Relaxed structures from a DFT study of interstitial H near the interface of amorphous HfO2 on amorphous InGa3Zn2O8

They can include metastable forms and reference structures, such as a clean host or a free molecule. Learned potentials proposed many of the starting structures, and made any amorphous part.

A periodic cell (Ga60HHf80In20O320Zn40, charge +1), relaxed in HSE06:
521
Lattice="11 11 0 -11 11 0 0 0 25.96" pbc="T T T"
O -4.706 8.43 0.057
Ga 0.845 4.848 0.182
O 1.038 12.22 0.217
O 0.589 1.333 0.394
Ga 1.893 9.204 0.633
Ga -9.227 9.32 0.57
O 4.512 5.712 0.72
O 0.615 7.928 0.749
O -6.6 11.02 0.662
O 4.366 10.955 0.676
Ga 0.846 15.466 0.676
O 4.529 16.763 0.756
O 0.518 19.002 0.832
O 3.545 8.394 0.937
O -7.559 8.48 0.916
Zn -6.408 12.996 0.927
In -1.695 13.556 0.947
O -0.757 5.82 0.952
Zn 4.709 12.889 1.029
O -0.647 16.707 0.962
In -1.295 2.439 1.101
O 7.705 9.924 1.309
O -3.281 10.036 1.422
Zn -4.158 11.775 1.551
O 1.82 5.477 1.677
O -3.804 5.894 1.716
Zn 7.269 11.825 1.705
O -3.806 16.817 1.708
Zn 7.097 7.919 1.782
Zn -3.893 7.991 1.82
In 9.763 9.79 1.826
In -1.197 9.884 1.838
O 1.901 16.523 1.829
O -10.029 10.345 1.931
O 1.079 10.287 1.93
Ga -6.56 9.768 2.096
Ga 4.575 9.752 2.107
Ga -9.665 12.279 2.142
Ga 1.171 12.307 2.149
O -4.845 13.608 2.099
Zn -5.326 15.594 2.075
Zn 5.734 15.594 2.091
O -7.909 13.021 2.182
O 3.078 12.961 2.209
O 6.179 13.629 2.155
O 0.688 14.229 2.24
Ga 0.496 6.742 2.259
O -1.91 7.824 2.317
O -0.946 12.012 2.262
Ga 0.535 17.774 2.292
O -1.954 18.726 2.349
O 0.546 3.015 2.411
Ga -2.103 5.593 2.533
In 3.472 6.743 2.46
O 9.316 11.848 2.476
In 3.481 17.771 2.494
O -2.143 3.714 2.552
O -2.173 14.696 2.595
Ga -2.115 16.598 2.585
Zn 2.578 3.843 2.707
O 5.264 8.042 2.871
O -5.799 8.098 2.878
Zn 2.8 14.751 2.858
O -5.314 11.041 3.032
O 5.798 11.046 2.995
O 1.713 7.845 3.106
O 1.708 18.882 3.168
O 4.211 4.893 3.374
O -7.734 10.191 3.439
O 4.301 15.93 3.438
O 3.406 10.093 3.498
O -0.417 5.778 3.556
Zn -3.558 13.828 3.628
Zn 7.514 13.855 3.629
O -0.407 16.791 3.566
Ga -9.55 9.665 3.739
Ga 1.577 9.654 3.708
Zn -7.017 12.01 3.715
Zn 3.985 11.965 3.7
Ga 0.148 4.057 3.91
Ga 0.264 15.115 3.884
O -0.809 9.726 3.981
O -0.73 20.637 3.977
O -9.866 11.748 4.074
O 1.221 11.764 4.072
O -2.83 6.082 4.279
O -2.822 17.048 4.321
Ga -4.236 10.647 4.439
In -1.945 7.977 4.473
Ga 6.744 10.651 4.493
In -0.872 11.828 4.482
In 10.057 11.797 4.506
In -1.959 18.958 4.505
O 1.883 4.269 4.575
O 1.959 15.259 4.627
Ga -5.553 7.895 4.721
Ga 5.45 7.879 4.723
O -3.902 8.887 4.659
O 7.099 8.887 4.708
O -2.965 12.014 4.803
O 3.458 6.898 4.87
O 3.457 17.929 4.894
O 8.01 11.973 4.958
O -0.652 13.97 4.99
O -0.77 2.96 5.053
O -4.444 14.574 5.104
O 6.613 14.582 5.113
Ga 3.443 5.059 5.167
Ga 3.513 16.104 5.212
O -7.342 12.926 5.31
O 3.698 12.951 5.275
O 1.589 9.282 5.547
Ga -3.779 5.214 5.55
Ga -3.803 16.189 5.568
O 1.601 20.345 5.602
O -5.12 6.443 5.719
O 5.883 6.437 5.731
O 5.865 11.237 5.992
O -5.077 11.255 5.952
In -9.129 12.209 6.039
In 1.916 12.274 6.034
Ga 2.753 8.029 6.117
Ga 2.759 19.072 6.132
Zn -5.975 13.901 6.2
Zn 5.075 13.903 6.169
O -6.419 8.726 6.321
O 4.564 8.692 6.332
O -1.257 7.902 6.426
O -0.175 11.349 6.536
O -1.266 18.901 6.453
O -0.214 0.325 6.56
Zn 0.005 9.338 6.669
Ga -3.52 12.148 6.715
Zn 0.005 20.322 6.712
Ga -0.558 3.401 6.819
O 4.05 4.536 6.84
Ga 7.44 12.107 6.782
Ga -0.536 14.416 6.775
O 4.097 15.532 6.864
Ga -6.233 10.414 7.087
Ga 4.733 10.373 7.118
O 1.034 2.617 7.332
O -0.46 5.149 7.292
O -3.055 5.207 7.271
O 1.045 13.644 7.335
O -3.046 16.186 7.27
O -0.448 16.156 7.267
Zn -5.336 7.247 7.421
Zn 5.653 7.243 7.426
O -7.955 11.005 7.396
O 3.015 10.994 7.377
O -1.918 13.336 7.504
O -1.92 2.335 7.586
Ga -1.877 6.633 7.606
O -4.671 13.329 7.559
O 6.316 13.329 7.583
Ga -1.879 17.619 7.618
O 2.046 7.441 7.702
O -2.676 10.781 7.723
O 2.059 18.446 7.707
O 8.304 10.769 7.796
O -3.585 7.678 8.197
O 7.408 7.651 8.221
Ga -1.077 11.657 8.174
Ga 9.907 11.662 8.206
Zn 0.925 5.908 8.271
Zn 0.928 16.914 8.269
O 0.402 9.827 8.645
O -5.201 10.422 8.583
O 5.776 10.393 8.609
In -3.317 3.625 8.681
In -3.312 14.615 8.675
O 0.426 20.819 8.669
Ga 4.204 4.681 8.778
Ga -3.546 9.442 8.819
Ga 4.216 15.678 8.79
O -6.447 6.674 8.893
O 4.543 6.668 8.896
Ga 7.448 9.416 8.853
Ga -8.78 10.35 8.914
Ga 2.197 10.349 8.903
Zn 1.784 2.667 9.028
Zn 1.78 13.67 9.037
O -7.222 13.882 9.148
O -0.803 6.917 9.198
Zn -5.506 12.531 9.172
Zn 5.477 12.544 9.19
O 3.773 13.884 9.164
O -0.793 17.899 9.202
Ga 2.848 7.403 9.442
Ga 2.857 18.403 9.447
O 2.369 5.475 9.591
O -7.531 9.186 9.598
O 3.456 9.189 9.579
O -4.988 15.649 9.552
O 6.015 15.653 9.575
O 2.377 16.475 9.59
Ga -0.283 8.709 9.998
O -9.033 11.79 9.982
O 1.956 11.788 9.975
O -1.089 12.018 10.002
O 9.909 12 10.036
Ga -0.267 19.703 10.015
O 8.954 9.323 10.119
O -2.06 9.359 10.095
O -3.812 13.07 10.083
O 7.18 13.072 10.096
In 6.326 6.645 10.194
In -4.679 6.659 10.198
O -2.14 4.177 10.443
O -2.131 15.169 10.43
O -4.576 8.845 10.458
O 6.429 8.835 10.476
O 1.336 7.85 10.587
O 1.344 18.837 10.598
Ga -1.443 5.882 10.665
Ga -6.128 9.892 10.691
Ga 4.869 9.89 10.674
Ga -1.439 16.873 10.671
O 1.111 3.166 10.756
O -6.154 11.71 10.766
O 4.832 11.709 10.774
O 1.128 14.162 10.772
Ga -2.678 11.953 10.998
Ga 8.31 11.95 11.011
O -2.846 6.886 11.145
Zn -10.507 11.467 11.139
Zn 0.48 11.464 11.129
In -7.659 13.007 11.199
In 3.326 13.008 11.209
O -2.847 17.863 11.162
Ga 1.839 4.82 11.4
Ga 1.848 15.829 11.399
Zn -3.734 14.49 11.572
Zn 7.251 14.488 11.576
O 3.531 4.031 11.68
O -0.029 5.346 11.684
Ga -3.051 8.833 11.652
Ga 7.957 8.816 11.669
O 3.533 15.034 11.694
O -0.02 16.338 11.687
O 0.077 9.612 11.828
O 0.102 20.616 11.844
O -5.899 6.68 11.882
O 5.101 6.676 11.873
In -0.711 3.155 12.029
In -0.696 14.151 12.041
O -3.304 10.707 12.19
O 7.697 10.697 12.198
O -6.459 9.39 12.403
O 4.53 9.381 12.387
Ga 4.73 5.06 12.52
Ga 1.138 8.052 12.479
O -2.606 13.11 12.488
O 8.381 13.109 12.499
Ga 4.732 16.064 12.532
Ga 1.145 19.05 12.489
O 0.017 1.308 12.832
O 2.104 6.338 12.807
O 0.023 12.297 12.829
O 2.109 17.332 12.815
O -8.154 11.98 12.93
O 2.85 11.972 12.935
O -4.789 15.097 12.976
O 6.212 15.099 12.989
Zn -5.292 8.068 13.2
Zn 5.702 8.067 13.191
O 1.286 3.751 13.333
O -3.39 8.266 13.34
O -0.402 7.433 13.405
O 7.606 8.255 13.354
O 1.277 14.735 13.357
O -0.399 18.429 13.404
Zn -0.61 10.417 13.457
Zn 10.397 10.424 13.463
Zn -7.543 10.238 13.632
Zn 3.462 10.229 13.631
O -1.289 4.21 13.8
O -1.297 15.219 13.791
Hf 0.245 5.543 13.86
Hf 0.25 16.54 13.864
O 2.116 8.629 14.042
O 2.122 19.627 14.049
Hf 1.595 1.983 14.094
Hf -3.576 11.801 14.083
Hf 7.426 11.803 14.085
Hf 1.604 12.964 14.108
O 4.283 5.249 14.358
O 4.288 16.248 14.372
Zn -2.074 7.504 14.514
Zn -2.069 18.5 14.524
Hf 3.178 6.938 14.695
O -2.078 10.679 14.72
O 8.927 10.683 14.722
O -5.253 13.019 14.714
O 5.749 13.014 14.725
Hf 3.182 17.934 14.705
O -6.075 7.942 14.972
O 4.922 7.943 14.967
Hf -5.304 15.008 15.046
O -10.493 10.747 15.072
O 0.503 10.736 15.06
Hf 5.7 15.002 15.057
O -4.87 10.617 15.281
O 6.131 10.611 15.282
O -2.494 13.133 15.321
O 8.499 13.133 15.326
O 1.653 5.7 15.352
O 1.653 16.701 15.357
O -7.706 10.598 15.53
O 3.287 10.6 15.531
O -7.935 13.482 15.497
O 3.079 13.476 15.504
O -3.707 5.046 15.594
O -0.936 5.954 15.605
O -3.715 16.056 15.587
O -0.936 16.957 15.604
O 0.458 2.145 15.77
Hf -1.893 4.102 15.788
O 0.479 13.114 15.791
Hf -1.9 15.111 15.774
O -3.05 7.907 16.139
Hf -1.048 11.831 16.101
Hf 9.951 11.838 16.104
Hf -6.395 11.99 16.11
Hf 4.619 11.974 16.123
O -3.04 18.912 16.147
Hf -9.424 9.445 16.153
Hf 1.573 9.449 16.157
Hf 6.163 8.85 16.434
Hf -4.843 8.853 16.437
O 2.713 7.681 16.593
O 2.716 18.677 16.6
O -0.005 8.097 16.715
O -0.003 19.102 16.724
O -0.059 4.102 17.033
O -5.604 14.918 17.036
O -0.058 15.088 17.014
Hf 0.662 6.186 17.064
O 5.408 14.925 17.052
Hf 0.665 17.188 17.071
Hf 1.828 2.974 17.157
Hf 1.842 13.974 17.161
O 5.477 7.163 17.548
O -0.915 10.365 17.499
O 10.068 10.378 17.511
O -5.523 7.163 17.554
O -5.077 12.18 17.631
O 5.95 12.181 17.636
O -2.567 4.268 17.706
Hf -1.877 8.478 17.733
O -2.575 15.243 17.688
Hf -4.172 5.595 17.816
Hf -4.173 16.59 17.806
Hf -1.873 19.48 17.751
O -1.478 1.831 17.878
O -6.066 9.677 17.95
O -3.528 9.672 17.92
O 4.928 9.688 17.929
O 7.467 9.659 17.935
O -8.863 10.093 17.891
O 2.13 10.088 17.907
O -1.48 12.794 17.888
O -7.525 12.851 17.887
O 3.497 12.853 17.895
O 2.154 4.82 18.006
O 2.158 15.819 18.004
Hf -7.325 8.051 18.443
Hf 3.681 8.061 18.429
O 1.029 1.774 18.575
O 1.053 12.792 18.595
O -2.769 6.834 18.674
O -2.772 17.812 18.663
Hf -5.748 13.817 18.81
Hf 5.281 13.812 18.819
Hf -0.958 3.641 18.887
O -0.255 5.755 18.905
Hf -0.96 14.612 18.86
O -0.26 16.729 18.891
O 1.653 7.504 18.986
O 1.647 18.486 18.987
Hf -4.636 10.904 19.223
Hf 6.403 10.909 19.238
Hf -0.974 11.372 19.26
Hf 10.059 11.423 19.251
Hf -8.369 11.483 19.319
Hf 2.665 11.49 19.319
O -4.946 15.735 19.425
O 6.072 15.737 19.439
O -0.87 8.441 19.539
O -0.883 19.392 19.556
O 3.821 6.432 19.668
O 3.823 17.425 19.683
O -4.123 13.075 19.815
O 6.91 13.069 19.823
Hf 1.758 5.612 19.913
Hf 1.761 16.602 19.919
O -6.417 11.919 20.001
O 4.623 11.908 19.997
O -7.768 9.393 20.091
O 3.249 9.396 20.096
O -2.687 10.784 20.125
O 8.367 10.776 20.137
O -2.163 4.518 20.25
O -10.255 10.749 20.168
O 0.754 10.792 20.189
O -2.171 15.481 20.216
O 0.701 3.898 20.333
O 0.705 14.874 20.3
Hf -1.554 6.496 20.43
O -6.862 14.431 20.418
Hf -1.551 17.456 20.418
O -1.166 2.081 20.465
Hf 0.966 8.763 20.492
O -1.178 13.046 20.457
O 4.197 14.418 20.454
Hf 0.948 19.735 20.519
O -4.897 9.737 20.963
O 6.146 9.722 20.962
O -8.692 12.593 21.141
O 2.369 12.589 21.138
Hf 4.704 5.304 21.168
Hf 4.718 16.305 21.195
O 0.397 6.806 21.263
O -2.964 7.682 21.315
Hf -3.41 14.259 21.272
Hf 7.605 14.256 21.29
O 0.392 17.751 21.264
O -2.95 18.645 21.307
Hf 0.516 2.3 21.549
Hf 0.544 13.251 21.454
O 2.629 5.6 21.744
O 2.64 16.547 21.745
Hf -2.947 9.616 21.812
Hf 8.124 9.584 21.811
Hf -6.678 9.019 21.872
Hf 4.363 9.031 21.865
O -0.785 9.499 21.908
O -4.383 4.891 21.998
O -5.719 7.168 22.025
O 5.281 7.158 22.025
Hf -6.842 12.984 21.974
Hf 4.219 12.989 22.001
O -4.415 15.87 21.976
O -0.719 20.407 21.963
O 2.265 19.391 22.14
O 2.265 8.45 22.16
O -1.879 5.701 22.447
O -1.931 16.62 22.418
O -6.849 10.941 22.523
O 4.227 10.941 22.529
O -4.831 13.121 22.486
O 6.218 13.14 22.523
Hf -3.769 6.659 22.935
O -6.813 14.947 22.878
O 4.213 14.961 22.937
Hf -3.764 17.627 22.916
O -2.324 2.824 22.956
O -2.413 13.845 22.995
O 0.404 14.471 23.045
Hf 1.61 6.776 23.067
Hf 1.614 17.706 23.09
O 0.44 3.465 23.151
O 0.466 11.917 23.245
O 0.405 0.91 23.252
O 7.258 8.632 23.507
O -3.77 8.684 23.526
O 8.685 10.706 23.5
O -2.353 10.766 23.503
Hf -0.388 10.159 23.697
Hf -0.328 21.103 23.761
Hf -1.376 4.395 23.89
O 0.271 8.215 23.937
Hf -1.357 15.406 23.913
O -6.721 8.916 24.025
O 4.304 8.914 24.031
O -7.86 12.701 24.048
O 3.189 12.699 24.006
O 0.401 19.187 24.029
O 3.113 6.359 24.388
Hf -3.977 13.162 24.353
Hf 7.081 13.202 24.424
O 0.222 16.74 24.365
O 3.123 17.37 24.411
O 0.306 5.797 24.513
O 5.816 5.901 24.465
O -5.201 5.975 24.491
Hf 1.331 13.345 24.507
Hf -7.093 10.849 24.555
Hf 3.998 10.85 24.569
O -4.937 11.279 24.614
Hf 1.229 2.166 24.674
Hf 4.089 4.48 24.744
O -2.503 6.522 24.709
O 6.1 11.273 24.668
O -2.46 17.375 24.711
Hf 4.142 15.507 24.815
O -9.067 10.297 25.006
O -2.994 3.92 25.078
Hf 7.527 9.904 25.141
O 2.004 10.226 25.087
Hf -3.5 9.952 25.166
Hf 4.677 7.418 25.342
O -2.879 14.76 25.285
Hf -0.82 7.363 25.396
Hf -6.359 7.464 25.373
O -5.609 14.004 25.361
O 5.39 13.987 25.421
Hf -0.744 18.233 25.384
O -0.35 3.496 25.539
O 2.306 3.811 25.474
O -1.402 9.423 25.539
O 2.318 14.865 25.533
O -1.401 20.32 25.501
O -0.293 14.328 25.559
Zn -3.783 5.494 25.822
H 1.455 11.351 25.839
Zn -3.796 16.4 25.808
O -2.95 12.17 25.904
O 8.191 12.286 25.904
O 6.34 8.318 25.951
